Relaxed structures from a DFT study of the aqueous equilibrium [Cu(H2O)4]⁺ + CH4N2O ⇌ [Cu(CH4N2O)(H2O)2]⁺ + 2 H2O; ligand, in any protonation state: urea

They can include metastable forms and fragments. Learned potentials proposed many of the starting structures.

A dissolved species (1 C, 1 Cu, 8 H, 2 N and 3 O atoms, charge +1, singlet), relaxed in B3LYP-D4 in a continuum of water:
15
pbc="F F F"
Cu -0.531 -1.072 -0.836
N -1.486 2.474 1.026
C -0.733 1.439 0.607
N 0.572 1.416 0.92
O -1.282 0.515 -0.073
H -2.471 2.494 0.785
H -1.095 3.235 1.572
H 1.143 0.624 0.618
H 0.994 2.159 1.468
O -0.321 -2.722 -1.884
O 1.73 -1.055 -0.15
H 0.306 -3.363 -1.509
H -1.13 -3.226 -2.074
H 1.957 -1.804 0.425
H 2.347 -1.116 -0.897

A dissolved species (1 C, 1 Cu, 6 H, 2 N and 2 O atoms, charge +1, singlet), relaxed in B3LYP-D4 in a continuum of water:
12
pbc="F F F"
Cu -0.169 -0.83 1.509
N 1.618 1.37 -1.425
C 0.646 0.68 -0.808
N -0.536 0.527 -1.427
O 0.876 0.193 0.345
H 1.485 1.781 -2.344
H 2.511 1.486 -0.957
H -1.279 0.006 -0.973
H -0.709 0.918 -2.348
O -1.123 -1.884 2.793
H -1.932 -1.476 3.147
H -1.387 -2.77 2.488

A dissolved species (1 C, 1 Cu, 10 H, 2 N and 4 O atoms, charge +1, singlet), relaxed in B3LYP-D4 in a continuum of water:
18
pbc="F F F"
Cu 0.411 -0.875 -0.423
N -0.693 0.766 -1.081
C -0.734 1.695 -0.018
N -1.851 1.7 0.723
O 0.252 2.409 0.219
H -1.609 0.454 -1.411
H -0.143 1.132 -1.863
H -1.899 2.309 1.535
H -2.656 1.123 0.497
O 2.188 0.353 0.303
O -0.287 -1.37 1.637
O 1.036 -2.738 -1.037
H -0.786 -0.633 2.025
H 2.892 0.395 -0.364
H 1.771 1.24 0.287
H -0.907 -2.116 1.648
H 1.114 -2.852 -1.997
H 1.903 -2.992 -0.682

A dissolved species (1 C, 1 Cu, 6 H, 2 N and 2 O atoms, charge +1, singlet), relaxed in B3LYP-D4 in a continuum of water:
12
pbc="F F F"
Cu 0.01 -1.024 -1.391
N 0.708 0.755 1.25
C -0.56 0.751 0.812
N -1.481 1.467 1.475
O -0.921 0.091 -0.214
H 0.985 1.284 2.073
H 1.415 0.218 0.757
H -1.248 2.011 2.3
H -2.441 1.459 1.144
O 0.817 -2.2 -2.671
H 1.211 -3.01 -2.302
H 1.506 -1.803 -3.232

A dissolved species with 12 outer waters (1 C, 1 Cu, 32 H, 2 N and 15 O atoms, charge +1, singlet), relaxed in B3LYP-D4 in a continuum of water:
51
pbc="F F F"
Cu -0.314 0.492 0.7
N -1.627 4.087 2.256
C -0.863 2.996 2.074
N 0.256 2.861 2.8
O -1.218 2.117 1.221
H -2.473 4.192 1.708
H -1.354 4.797 2.935
H 0.84 2.033 2.66
H 0.513 3.583 3.472
O -0.018 -1.092 -0.398
O 1.551 0.344 2.068
H 0.6 -1.773 -0.01
H -0.851 -1.559 -0.679
H 1.368 -0.507 2.533
H 2.283 0.13 1.445
O -4.189 -0.484 -0.235
H -3.808 0.417 -0.423
H -4.276 -0.526 0.729
O 0.947 -2.176 3.043
H 1.518 -2.546 3.733
H 1.253 -2.59 2.206
O 1.69 -4.324 -1.754
H 2.484 -4.821 -2.006
H 1.551 -3.672 -2.483
O 1.953 -0.226 -2.135
H 1.138 -0.392 -1.605
H 1.844 0.656 -2.524
O -2.326 -2.182 -1.174
H -2.535 -3.092 -0.917
H -3.049 -1.607 -0.798
O -1.253 1.248 -2.816
H -0.419 1.3 -2.326
H -1.297 0.31 -3.134
O 1.83 -2.799 0.501
H 2.563 -2.155 0.388
H 1.866 -3.409 -0.279
O -3.086 1.927 -0.839
H -2.463 1.688 -1.567
H -2.501 2.127 -0.077
O -1.434 -1.36 -3.669
H -1.807 -1.746 -2.845
H -0.53 -1.741 -3.731
O 3.411 -0.532 0.182
H 4.366 -0.371 0.145
H 3.057 -0.317 -0.712
O 1.208 -2.373 -3.663
H 1.653 -2.477 -4.518
H 1.606 -1.57 -3.248
O 0.022 5.416 4.336
H 0.546 6.214 4.161
H -0.225 5.485 5.271

A dissolved species with 12 outer waters (1 C, 1 Cu, 30 H, 2 N and 14 O atoms, charge +1, singlet), relaxed in B3LYP-D4 in a continuum of water:
48
pbc="F F F"
Cu -0.366 -1.55 0.314
N 0.942 -0.073 2.759
C -0.342 0.244 2.512
N -0.896 1.271 3.168
O -1.037 -0.393 1.647
H 1.409 0.396 3.538
H 1.308 -0.98 2.438
H -0.369 1.758 3.895
H -1.852 1.536 2.955
O 0.358 -2.653 -1.072
H 1.306 -2.363 -1.174
H -0.102 -2.486 -1.946
O -0.492 4.376 -1.695
H -0.004 4.914 -1.053
H -1.383 4.233 -1.288
O 2.815 -1.645 -0.841
H 3.596 -1.676 -1.413
H 2.65 -0.686 -0.626
O -0.943 -1.955 -3.263
H -0.44 -1.143 -3.558
H -1.013 -2.533 -4.038
O -2.36 1.013 -0.404
H -2.061 0.606 0.434
H -2.715 0.266 -0.95
O 0.065 1.678 -1.537
H -0.017 2.658 -1.627
H -0.796 1.401 -1.136
O 1.338 1.903 4.977
H 1.316 1.713 5.927
H 1.896 2.692 4.896
O 0.701 -4.767 0.815
H 1.261 -5.507 0.537
H 0.529 -4.258 -0.003
O -3.221 -1.042 -1.98
H -3.579 -1.785 -1.471
H -2.442 -1.411 -2.46
O 0.394 0.292 -3.845
H 0.299 0.832 -3.016
H 1.345 0.127 -3.933
O 2.189 0.852 -0.046
H 1.397 1.173 -0.548
H 1.876 0.723 0.866
O -2.953 3.676 -0.689
H -2.812 2.713 -0.523
H -3.207 4.049 0.168
O 2.176 -2.541 1.786
H 1.68 -3.363 1.581
H 2.558 -2.282 0.922

A dissolved species with 12 outer waters (1 C, 1 Cu, 34 H, 2 N and 16 O atoms, charge +1, singlet), relaxed in B3LYP-D4 in a continuum of water:
54
pbc="F F F"
Cu 0.507 0.373 0.3
N -0.827 1.609 -0.744
C -1.751 2.1 0.181
N -2.867 1.377 0.341
O -1.509 3.132 0.846
H -1.246 0.998 -1.457
H -0.211 2.327 -1.139
H -3.557 1.681 1.02
H -3.053 0.578 -0.269
O 2.047 1.576 1.335
O -0.364 -0.922 1.773
O 1.829 -0.898 -0.826
H -0.391 -0.454 2.663
H 2.789 1.522 0.694
H 1.723 2.513 1.255
H -1.283 -1.145 1.561
H 1.433 -1.137 -1.708
H 1.856 -1.723 -0.293
O -1.436 -2.864 -2.316
H -1.886 -3.446 -2.971
H -1.146 -3.45 -1.572
O 2.402 0.795 3.916
H 2.366 1.123 2.983
H 2.777 1.527 4.43
O 0.723 -1.488 -3.201
H -0.085 -2.003 -2.943
H 0.384 -0.676 -3.608
O 1.085 4.052 0.8
H 0.13 3.807 0.839
H 1.319 3.901 -0.143
O 3.534 1.211 -0.982
H 4.453 1.075 -1.255
H 3.091 0.33 -1.022
O -0.523 -4.48 -0.311
H -1.201 -4.719 0.339
H 0.157 -3.977 0.201
O 1.647 3.121 -1.765
H 1.936 3.664 -2.513
H 2.377 2.479 -1.603
O 1.328 -2.922 0.992
H 1.92 -3.292 1.665
H 0.751 -2.27 1.458
O -2.598 -0.423 -1.925
H -3.233 -0.312 -2.647
H -2.223 -1.331 -2.043
O -0.317 0.371 4.071
H 0.65 0.568 4.125
H -0.752 1.244 3.917
O -2.71 -4.406 -4.224
H -2.167 -5.152 -4.526
H -3.526 -4.818 -3.898
O -1.606 2.772 3.59
H -1.597 2.955 2.622
H -1.149 3.526 3.99

A dissolved species with 12 outer waters (1 C, 1 Cu, 34 H, 2 N and 16 O atoms, charge +1, singlet), relaxed in B3LYP-D4 in a continuum of water:
54
pbc="F F F"
Cu 0.3 -0.358 0.538
N 1.577 3.502 -0.611
C 1.225 2.464 0.162
N 0.693 2.728 1.386
O 1.35 1.272 -0.242
H 1.901 3.335 -1.569
H 1.49 4.452 -0.252
H 0.789 3.673 1.761
H 0.646 1.948 2.041
O 0.996 -2.314 0.193
O -0.085 -0.054 2.634
O -1.605 -0.08 -0.543
H 0.248 -2.907 0.439
H 1.203 -2.439 -0.766
H -1.045 0.122 2.756
H 0.072 -0.936 3.058
H -1.561 -0.183 -1.524
H -2.246 -0.738 -0.196
O -0.731 -2.881 -3.755
H -1.251 -3.5 -3.22
H 0.142 -2.814 -3.297
O 0.363 -2.595 3.561
H -0.188 -3.03 2.872
H 1.281 -2.684 3.217
O -3.142 -1.727 1.042
H -3.153 -0.997 1.711
H -4.066 -1.987 0.912
O 2.32 2.918 -3.459
H 3.27 2.863 -3.64
H 2.025 1.982 -3.366
O 1.373 0.384 -2.802
H 1.37 0.728 -1.874
H 0.422 0.287 -3.037
O -1.127 -3.553 1.366
H -1.454 -4.46 1.274
H -1.916 -2.965 1.261
O -2.806 0.454 2.654
H -3.331 0.761 3.408
H -2.73 1.221 2.028
O -2.257 2.27 0.698
H -1.381 2.608 0.965
H -2.039 1.488 0.134
O 1.621 -2.316 -2.449
H 2.48 -2.67 -2.726
H 1.659 -1.336 -2.611
O -1.29 -0.274 -3.242
H -1.204 -1.228 -3.502
H -1.93 0.123 -3.851
O 2.821 -2.63 2.215
H 3.267 -3.488 2.147
H 2.274 -2.558 1.396
O 1.121 5.674 1.417
H 0.377 6.295 1.461
H 1.862 6.15 1.823
